Relaxed structures from a DFT study of interstitial Cl at the Cd core of the 30° Shockley partial in CdTe (F-43m)

They can include metastable forms and reference structures, such as a clean host or a free molecule. Learned potentials proposed many of the starting structures, and made any amorphous part.

The defect in the dipole's cell (Cd288ClTe288, net moment 1 μB), relaxed in r2SCAN:
577
Lattice="24.8616 -22.7179 1.0841 23.4425 22.7179 -1.3517 0 0 18.5481" pbc="T T T"
Cd 33.181 11.849 -0.659
Te 30.521 10.865 -0.551
Cd 17.089 11.765 -0.559
Te 27.892 7.076 -0.47
Cd 22.489 7.999 -0.464
Cd 30.558 8.032 -0.542
Te 22.476 10.843 -0.491
Cd 25.153 11.796 -0.491
Te 17.123 14.622 -0.547
Te 25.171 14.637 -0.453
Cd 19.81 15.568 -0.464
Cd 27.847 15.603 -0.494
Te 19.878 18.416 -0.368
Te 27.895 18.44 -0.4
Cd 22.569 19.381 -0.347
Cd 31.104 -3.299 0.077
Te 36.614 -4.155 0.173
Te 17.764 -8.05 0.349
Cd 36.599 -7.031 0.303
Cd 15.031 -3.28 0.338
Cd 12.411 -7.108 0.615
Te 9.733 -8.05 0.746
Te 12.391 -4.303 0.698
Cd 39.338 -3.37 0.652
Cd 7.129 -3.299 0.872
Te 47.599 -0.493 0.884
Cd 44.935 0.46 0.931
Te 7.243 -0.461 1.022
Cd 4.601 0.507 1.11
Te 39.794 -0.575 1.199
Te 4.878 3.335 1.342
Cd 7.593 4.263 1.359
Cd 39.952 4.383 1.387
Te 7.659 7.11 1.447
Te 39.942 7.192 1.431
Cd 10.372 7.994 1.547
Te 13.125 3.187 1.623
Cd 34.566 8.079 1.578
Te 34.536 10.903 1.637
Cd 13.068 11.806 1.626
Te 15.764 7.048 1.722
Cd 37.412 0.75 1.808
Te 37.287 3.556 1.813
Cd 15.78 4.191 1.77
Cd 31.999 4.234 1.796
Te 31.92 7.072 1.758
Cd 18.447 7.984 1.806
Cd 26.53 8.02 1.84
Te 18.444 10.837 1.767
Te 26.502 10.858 1.824
Cd 21.125 11.781 1.824
Cd 29.174 11.818 1.766
Te 29.178 14.652 1.815
Te 21.26 3.297 1.913
Te 29.34 3.285 1.927
Cd 23.932 4.235 1.938
Te 23.856 7.074 1.859
Te 21.154 14.629 1.854
Cd 23.836 15.584 1.868
Cd 26.58 19.403 1.927
Cd 13.648 0.343 2.044
Te 23.898 18.427 1.962
Te 26.891 -0.487 2.144
Cd 21.487 0.469 2.135
Cd 29.561 0.451 2.076
Te 18.837 -0.492 2.193
Te 34.917 -0.48 2.202
Cd 27.058 -3.32 2.349
Te 24.384 -4.253 2.366
Te 32.502 -4.257 2.406
Cd 19.006 -3.316 2.432
Te 21.704 -19.424 2.53
Cd 24.384 -18.449 2.457
Te 24.473 -15.611 2.541
Cd 27.157 -14.658 2.51
Te 27.181 -11.815 2.524
Cd 29.867 -10.88 2.535
Te 21.788 -8.027 2.539
Te 29.857 -8.033 2.482
Cd 24.461 -7.088 2.475
Cd 32.544 -7.109 2.531
Cd 35.186 -3.308 2.476
Cd 19.181 -14.616 2.641
Te 35.247 -11.861 2.613
Cd 21.828 -10.856 2.573
Te 37.943 -8.042 2.632
Te 16.367 -4.297 2.621
Te 19.153 -11.795 2.678
Cd 16.419 -7.115 2.675
Cd 13.77 -10.877 2.852
Te 13.753 -8.06 2.914
Cd 40.649 -7.179 2.869
Te 40.715 -4.327 2.962
Cd 11.112 -3.292 3.041
Cd 8.406 -7.093 3.071
Cd 43.416 -3.379 3.054
Te 8.436 -4.268 3.171
Te 11.183 -0.478 3.261
Te 43.737 -0.545 3.314
Cd 8.57 0.549 3.326
Te 3.292 -0.473 3.43
Cd 41.157 0.514 3.442
Cd 0.632 0.482 3.479
Te 41.236 3.331 3.68
Te 8.955 3.351 3.682
Cd 38.59 8.113 3.755
Cd 11.719 4.206 3.862
Te 11.703 7.062 3.891
Cd 35.837 4.493 4.038
Te 35.884 7.279 3.961
Cd 14.402 7.971 4.036
Te 14.408 10.839 3.96
Cd 33.183 11.847 3.956
Te 17.211 3.288 4.123
Te 19.815 7.073 4.139
Cd 30.556 8.036 4.063
Te 22.478 10.852 4.144
Te 30.521 10.869 4.075
Cd 17.097 11.756 4.09
Cd 25.156 11.803 4.142
Te 17.134 14.611 4.106
Cd 27.849 15.609 4.137
Te 33.288 3.321 4.178
Cd 19.884 4.231 4.22
Cd 27.966 4.245 4.223
Te 27.89 7.08 4.155
Cd 22.494 8.009 4.172
Te 25.173 14.643 4.182
Cd 19.824 15.549 4.184
Te 27.901 18.446 4.233
Te 25.303 3.297 4.265
Te 19.893 18.396 4.286
Cd 22.583 19.365 4.298
Cd 25.516 0.467 4.437
Cd 33.462 0.498 4.417
Te 14.912 -0.509 4.531
Te 22.854 -0.481 4.46
Te 30.844 -0.505 4.461
Cd 17.538 0.484 4.524
Cd 28.407 -18.44 4.749
Te 28.426 -4.259 4.68
Cd 23.024 -3.311 4.677
Cd 31.112 -3.336 4.705
Te 25.714 -19.401 4.771
Te 28.496 -15.598 4.826
Cd 25.841 -10.87 4.842
Te 25.813 -8.031 4.797
Cd 28.493 -7.1 4.792
Te 20.364 -4.26 4.752
Te 36.634 -4.206 4.82
Cd 20.465 -18.431 4.879
Cd 31.193 -14.667 4.855
Cd 23.161 -14.646 4.868
Te 23.162 -11.811 4.889
Te 31.219 -11.816 4.858
Cd 33.918 -10.904 4.932
Te 33.921 -8.039 4.86
Cd 20.436 -7.088 4.859
Cd 36.607 -7.083 4.941
Cd 15.028 -3.301 4.936
Te 20.486 -15.601 4.953
Cd 17.804 -10.863 5.004
Te 17.772 -8.041 4.991
Te 15.126 -11.785 5.166
Cd 12.416 -7.112 5.246
Te 12.398 -4.298 5.34
Cd 39.342 -3.384 5.263
Te 9.736 -8.047 5.375
Cd 7.136 -3.291 5.499
Te 47.656 -0.511 5.549
Te 39.617 -0.512 5.647
Cd 45.022 0.472 5.646
Te 7.286 -0.455 5.658
Cd 12.468 0.345 5.744
Cd 4.634 0.503 5.755
Te 4.89 3.335 5.978
Cd 7.609 4.256 6.011
Cd 39.971 4.375 5.994
Te 7.665 7.106 6.094
Te 39.93 7.181 6.065
Cd 37.23 0.773 6.171
Te 13.03 3.179 6.176
Cd 10.383 7.974 6.234
Te 37.265 3.524 6.294
Cd 34.511 8.164 6.282
Te 34.522 10.971 6.293
Cd 13.069 11.803 6.268
Cd 15.746 4.086 6.416
Te 15.739 6.975 6.36
Te 31.883 7.123 6.406
Te 18.44 10.806 6.412
Cd 29.173 11.821 6.394
Te 29.176 14.654 6.447
Cd 31.916 4.297 6.458
Te 23.858 7.079 6.493
Cd 18.414 7.947 6.452
Cd 26.529 8.026 6.467
Te 26.502 10.863 6.458
Cd 21.121 11.759 6.468
Te 21.159 14.608 6.501
Cd 23.84 15.57 6.512
Te 21.263 3.299 6.553
Te 29.286 3.297 6.569
Cd 23.931 4.241 6.57
Te 23.907 18.413 6.609
Cd 26.587 19.39 6.569
Te 18.861 -0.489 6.843
Te 26.837 -0.493 6.783
Te 34.861 -0.506 6.751
Cd 21.504 0.471 6.766
Cd 29.487 0.47 6.752
Te 24.379 -4.258 7.003
Te 32.499 -4.254 7.049
Cd 27.052 -3.324 6.986
Cd 24.423 -18.44 7.108
Cd 27.166 -14.651 7.147
Te 29.858 -8.029 7.118
Cd 24.458 -7.093 7.113
Cd 35.197 -3.363 7.098
Cd 18.993 -3.319 7.059
Te 21.747 -19.415 7.195
Te 24.483 -15.604 7.181
Te 27.184 -11.81 7.161
Cd 21.825 -10.86 7.212
Cd 29.87 -10.876 7.171
Te 21.784 -8.03 7.179
Cd 32.546 -7.111 7.165
Cd 19.176 -14.624 7.278
Te 35.251 -11.873 7.262
Te 19.15 -11.802 7.316
Te 37.95 -8.047 7.279
Cd 16.42 -7.09 7.307
Te 16.353 -4.278 7.256
Cd 13.772 -10.856 7.493
Cd 40.648 -7.151 7.498
Te 13.755 -8.04 7.555
Te 40.709 -4.288 7.588
Cd 8.403 -7.091 7.7
Cd 43.422 -3.365 7.685
Cd 11.09 -3.265 7.661
Te 8.426 -4.268 7.806
Te 43.611 -0.517 7.914
Cd 8.645 0.455 7.997
Cd 40.988 0.507 7.972
Te 3.311 -0.485 8.067
Te 11.262 -0.513 8.075
Cd 0.665 0.483 8.142
Te 8.943 3.292 8.332
Te 41.2 3.317 8.299
Cd 38.582 8.11 8.394
Cd 11.716 4.05 8.527
Te 11.715 6.955 8.545
Cd 35.837 4.424 8.59
Te 35.888 7.225 8.57
Te 14.407 10.819 8.592
Cd 33.16 11.889 8.614
Cd 14.386 7.95 8.659
Cd 30.521 8.068 8.718
Te 30.507 10.895 8.718
Cd 17.091 11.762 8.719
Te 17.128 14.621 8.733
Te 17.191 3.243 8.77
Te 33.259 3.337 8.788
Te 19.815 7.052 8.774
Te 27.867 7.094 8.798
Cd 22.494 7.994 8.814
Te 22.481 10.839 8.788
Cd 25.16 11.791 8.786
Te 25.177 14.632 8.827
Cd 19.819 15.556 8.816
Cd 27.854 15.598 8.781
Te 25.277 3.297 8.905
Cd 19.859 4.204 8.856
Cd 27.928 4.263 8.871
Te 19.89 18.406 8.916
Te 27.9 18.435 8.879
Cd 22.581 19.373 8.931
Te 14.821 -0.566 8.994
Cd 33.456 0.528 9.013
Te 22.821 -0.493 9.106
Te 30.842 -0.502 9.08
Cd 17.431 0.401 9.146
Cd 25.466 0.468 9.074
Te 28.421 -4.261 9.318
Cd 23.013 -3.322 9.313
Te 25.734 -19.401 9.423
Cd 28.423 -18.438 9.387
Te 25.812 -8.034 9.435
Cd 28.492 -7.104 9.431
Te 20.35 -4.261 9.386
Cd 31.102 -3.336 9.352
Cd 20.44 -18.439 9.515
Te 28.495 -15.596 9.464
Cd 23.155 -14.653 9.505
Cd 31.187 -14.658 9.488
Te 23.159 -11.818 9.527
Te 31.218 -11.809 9.494
Cd 25.838 -10.874 9.481
Te 33.918 -8.028 9.499
Cd 20.427 -7.089 9.498
Te 36.627 -4.204 9.46
Te 20.475 -15.608 9.591
Cd 17.799 -10.865 9.639
Cd 33.913 -10.888 9.562
Te 17.763 -8.043 9.623
Cd 36.606 -7.083 9.581
Cd 15.032 -3.273 9.613
Te 15.119 -11.791 9.8
Cd 12.413 -7.098 9.89
Cd 39.334 -3.374 9.904
Te 9.727 -8.016 10.019
Te 12.392 -4.293 9.972
Cd 7.135 -3.303 10.148
Te 47.609 -0.501 10.17
Cd 44.955 0.465 10.242
Te 7.253 -0.465 10.302
Te 39.589 -0.506 10.267
Cd 4.613 0.505 10.399
Te 4.883 3.334 10.624
Cd 7.596 4.261 10.635
Cd 39.954 4.368 10.629
Te 7.66 7.109 10.721
Te 39.922 7.175 10.7
Cd 37.206 0.775 10.828
Cd 10.373 7.991 10.821
Te 13.128 3.188 10.898
Te 37.243 3.527 10.876
Cd 34.509 8.162 10.877
Te 34.52 10.969 10.916
Cd 13.075 11.788 10.901
Cd 15.784 4.191 11.047
Te 15.767 7.048 10.998
Te 31.876 7.136 11.031
Te 18.447 10.837 11.045
Cd 31.89 4.315 11.087
Te 23.857 7.071 11.141
Cd 18.45 7.984 11.084
Cd 26.529 8.02 11.131
Te 26.504 10.857 11.107
Cd 21.129 11.779 11.103
Cd 29.174 11.821 11.055
Te 21.157 14.627 11.137
Te 29.18 14.654 11.096
Cd 23.84 15.581 11.147
Te 21.26 3.294 11.194
Te 29.267 3.301 11.193
Cd 23.932 4.232 11.229
Te 23.901 18.423 11.246
Cd 26.583 19.398 11.206
Te 34.829 -0.517 11.319
Cd 13.653 0.344 11.321
Cd 29.417 0.473 11.339
Te 26.788 -0.507 11.404
Cd 21.488 0.467 11.42
Te 18.837 -0.491 11.471
Te 24.369 -4.266 11.639
Cd 27.042 -3.335 11.626
Cd 24.41 -18.446 11.745
Cd 24.451 -7.1 11.75
Te 32.491 -4.259 11.69
Cd 35.186 -3.372 11.747
Cd 19.007 -3.315 11.708
Te 21.73 -19.423 11.824
Te 24.476 -15.609 11.819
Cd 27.16 -14.658 11.787
Te 27.181 -11.816 11.8
Cd 21.819 -10.866 11.848
Cd 29.867 -10.882 11.812
Te 21.778 -8.037 11.813
Te 29.854 -8.035 11.758
Cd 32.542 -7.118 11.813
Cd 19.167 -14.628 11.917
Te 35.249 -11.864 11.884
Te 37.954 -8.063 11.908
Te 16.367 -4.292 11.896
Te 19.143 -11.806 11.951
Cd 16.421 -7.109 11.951
Cd 13.773 -10.864 12.133
Cd 40.646 -7.149 12.132
Te 13.754 -8.048 12.19
Te 40.702 -4.289 12.221
Cd 43.413 -3.365 12.319
Cd 11.115 -3.291 12.319
Cd 8.408 -7.091 12.36
Te 8.439 -4.266 12.452
Te 11.189 -0.477 12.54
Te 43.6 -0.52 12.541
Cd 8.575 0.548 12.606
Cd 40.973 0.487 12.617
Te 3.288 -0.476 12.711
Cd 0.628 0.478 12.771
Te 41.191 3.305 12.922
Te 8.957 3.351 12.958
Cd 38.585 8.104 13.039
Cd 11.721 4.207 13.137
Cd 35.803 4.495 13.151
Te 11.705 7.062 13.165
Te 35.873 7.279 13.185
Te 14.409 10.84 13.241
Cd 14.403 7.972 13.312
Cd 33.184 11.847 13.272
Te 17.214 3.288 13.401
Te 33.24 3.357 13.39
Te 19.818 7.072 13.416
Te 27.89 7.075 13.446
Cd 30.552 8.043 13.384
Te 22.48 10.85 13.424
Te 30.52 10.874 13.366
Cd 17.094 11.774 13.359
Cd 25.158 11.801 13.426
Te 17.125 14.631 13.373
Cd 27.851 15.606 13.421
Cd 33.277 0.544 13.473
Cd 19.888 4.229 13.503
Cd 27.968 4.24 13.545
Cd 22.498 8.007 13.456
Te 25.174 14.641 13.462
Cd 19.814 15.568 13.456
Te 27.902 18.443 13.513
Te 25.304 3.292 13.556
Te 19.874 18.417 13.561
Cd 22.567 19.376 13.568
Te 22.851 -0.484 13.749
Te 30.711 -0.525 13.673
Te 14.916 -0.507 13.81
Cd 17.543 0.484 13.806
Cd 25.514 0.462 13.751
Cd 28.407 -18.444 14.031
Te 20.361 -4.264 14.027
Te 28.408 -4.273 13.954
Cd 23.02 -3.315 13.954
Cd 31.093 -3.342 13.994
Te 25.715 -19.406 14.063
Cd 20.424 -18.446 14.146
Te 28.493 -15.602 14.103
Cd 23.143 -14.657 14.141
Cd 31.191 -14.673 14.129
Te 31.216 -11.823 14.133
Cd 25.83 -10.88 14.117
Te 33.918 -8.051 14.136
Te 25.801 -8.042 14.072
Cd 20.433 -7.093 14.135
Cd 28.48 -7.112 14.068
Te 36.646 -4.236 14.075
Te 20.466 -15.614 14.227
Te 23.15 -11.822 14.164
Cd 33.916 -10.914 14.204
Cd 36.608 -7.106 14.211
Cd 15.03 -3.3 14.214
Cd 17.801 -10.868 14.28
Te 17.769 -8.047 14.265
Te 15.122 -11.794 14.439
Cd 12.418 -7.112 14.527
Cd 39.34 -3.338 14.537
Te 12.401 -4.298 14.617
Te 9.738 -8.047 14.665
Cd 7.137 -3.293 14.78
Te 47.578 -0.497 14.806
Te 7.286 -0.457 14.935
Te 39.545 -0.491 14.886
Cd 44.918 0.463 14.887
Cd 12.472 0.346 15.022
Cd 4.634 0.5 15.032
Cd 39.887 4.337 15.235
Cd 37.041 0.689 15.305
Te 4.892 3.331 15.257
Cd 7.61 4.256 15.287
Te 39.918 7.154 15.337
Te 37.196 3.505 15.355
Te 7.665 7.104 15.369
Te 13.03 3.18 15.451
Cd 10.383 7.973 15.508
Cd 13.065 11.81 15.547
Te 15.738 6.978 15.637
Cd 34.565 8.082 15.59
Te 34.538 10.906 15.574
Te 34.614 -0.643 15.677
Cd 15.746 4.089 15.691
Te 31.912 7.087 15.688
Cd 18.411 7.954 15.723
Te 18.436 10.814 15.68
Te 26.504 10.857 15.74
Cd 21.116 11.768 15.739
Cd 29.176 11.816 15.69
Te 29.177 14.65 15.73
Te 21.271 3.296 15.835
Cd 31.983 4.255 15.791
Te 23.863 7.074 15.775
Cd 26.536 8.02 15.762
Te 21.151 14.618 15.77
Cd 23.832 15.579 15.783
Cd 26.578 19.395 15.84
Te 29.334 3.277 15.856
Cd 23.942 4.236 15.866
Te 23.896 18.422 15.877
Te 18.869 -0.491 16.124
Te 26.878 -0.488 16.077
Cd 29.554 0.444 16.093
Cd 21.514 0.469 16.061
Te 24.379 -4.259 16.278
Te 32.462 -4.298 16.325
Cd 35.158 -3.396 16.323
Cd 18.994 -3.322 16.336
Cd 27.051 -3.321 16.267
Cd 24.379 -18.451 16.383
Cd 27.149 -14.664 16.421
Te 27.171 -11.823 16.436
Cd 29.857 -10.895 16.446
Te 29.838 -8.052 16.391
Cd 24.455 -7.094 16.39
Cd 32.525 -7.144 16.442
Te 21.698 -19.423 16.468
Te 24.465 -15.614 16.454
Te 35.25 -11.875 16.537
Cd 21.818 -10.866 16.488
Te 21.782 -8.035 16.454
Te 16.354 -4.285 16.532
Cd 19.155 -14.637 16.556
Te 19.144 -11.813 16.59
Te 37.944 -8.041 16.562
Cd 16.418 -7.098 16.583
Cd 13.77 -10.872 16.773
Te 13.755 -8.055 16.831
Cd 40.64 -7.135 16.77
Te 40.692 -4.276 16.862
Cd 11.09 -3.268 16.938
Cd 8.405 -7.096 16.99
Cd 43.398 -3.328 16.96
Te 8.427 -4.273 17.086
Te 43.526 -0.485 17.178
Te 3.284 -0.479 17.33
Te 11.261 -0.516 17.35
Cd 8.645 0.457 17.273
Cd 40.832 0.475 17.305
Cd 0.629 0.48 17.387
Te 8.945 3.292 17.607
Te 41.11 3.304 17.569
Cd 38.562 8.082 17.669
Cd 11.716 4.052 17.802
Te 11.714 6.958 17.82
Te 35.928 7.067 17.849
Cl 36.93 0.903 17.862
Cd 36.029 4.188 17.88
Cd 14.383 7.957 17.934
Te 14.403 10.825 17.87
Te 17.189 3.242 18.044
Te 19.811 7.054 18.045
Te 33.371 3.248 18.06
Cd 19.855 4.206 18.128
Cd 33.785 0.423 18.201
Te 25.313 3.293 18.189
Cd 27.978 4.241 18.16
Te 14.819 -0.572 18.267
Te 22.858 -0.486 18.391
Te 31.012 -0.472 18.371
Cd 17.427 0.4 18.418
Cd 25.516 0.462 18.377
Te 28.43 -4.256 18.591
Cd 23.019 -3.318 18.59
Te 25.716 -19.404 18.687
Cd 28.407 -18.441 18.656
Te 28.49 -15.599 18.735
Te 25.813 -8.034 18.709
Cd 28.494 -7.098 18.706
Te 20.356 -4.26 18.662
Cd 20.353 -18.464 18.784
Cd 23.137 -14.663 18.778
Cd 31.183 -14.659 18.762
Te 23.154 -11.825 18.801
Te 31.218 -11.811 18.768
Cd 25.832 -10.875 18.755
Cd 33.915 -10.886 18.837
Te 33.923 -8.027 18.771
Cd 20.427 -7.089 18.773
Te 20.461 -15.626 18.862
Cd 17.795 -10.874 18.914
Te 15.121 -11.814 19.074
